Relaxed crystal structures

Sb2C4O3 (P-3), relaxed in r2SCAN+rVV10:
{"group": "P-3", "cell": {"a": 4.949, "c": 13.873}, "sites": [["C", "6g", 0.1667, 0.3333, 0], ["C", "2d", "1/3", "2/3", 0], ["Sb", "2c", 0, 0, 0.258], ["Sb", "2d", "1/3", "2/3", 0.4073], ["O", "6g", 1.0054, 0.3333, 0.3326]]}

GaSbO4 (P2/c), no spin, relaxed in r2SCAN+rVV10:
{"group": "P2/c", "cell": {"a": 4.53, "b": 5.542, "c": 5.012, "beta": 90.57}, "sites": [["Ga", "2e", 0, 0.154, 0.25], ["Sb", "2f", 0.5, 0.6693, 0.25], ["O", "4g", 0.2299, 0.1092, 0.5777], ["O", "4g", 0.2679, 0.3899, 0.08]]}

Mn2Sb3O10 (C2/m), relaxed in r2SCAN+rVV10:
{"group": "C2/m", "cell": {"a": 5.087, "b": 15.114, "c": 4.522, "beta": 93.97}, "sites": [["Mn", "4g", 0, 0.3969, 0], ["Sb", "2c", 0, 0, 0.5], ["Sb", "4h", 0, 0.1975, 0.5], ["O", "4i", 0.3234, 0, 0.7825], ["O", "8j", 0.1507, 0.1008, 0.2758], ["O", "8j", 0.1621, 0.2922, 0.2586]]}

USb2O6 (Cmc21), relaxed in r2SCAN+rVV10:
{"group": "Cmc2_1", "cell": {"a": 3.991, "b": 13.264, "c": 10.611}, "sites": [["U", "4a", 0, 0.1731, 0], ["Sb", "4a", 0, 0.451, 0.1236], ["Sb", "4a", 0, 0.8909, 0.876], ["O", "4a", 0, 0.5928, 0.0671], ["O", "4a", 0, 0.7526, 0.9379], ["O", "4a", 0, 0.9633, 0.0477], ["O", "4a", 0, 0.38, 0.9484], ["O", "4a", 0, 0.2359, 0.1515], ["O", "4a", 0, 0.1134, 0.8472]]}

MnSbO4 (P2/c), relaxed in PBEsol:
{"group": "P2/c", "cell": {"a": 4.593, "b": 5.551, "c": 5.074, "beta": 90.3}, "sites": [["Mn", "2e", 0, 0.1534, 0.25], ["Sb", "2f", 0.5, 0.6713, 0.25], ["O", "4g", 0.2233, 0.1038, 0.924], ["O", "4g", 0.267, 0.3873, 0.4155]]}
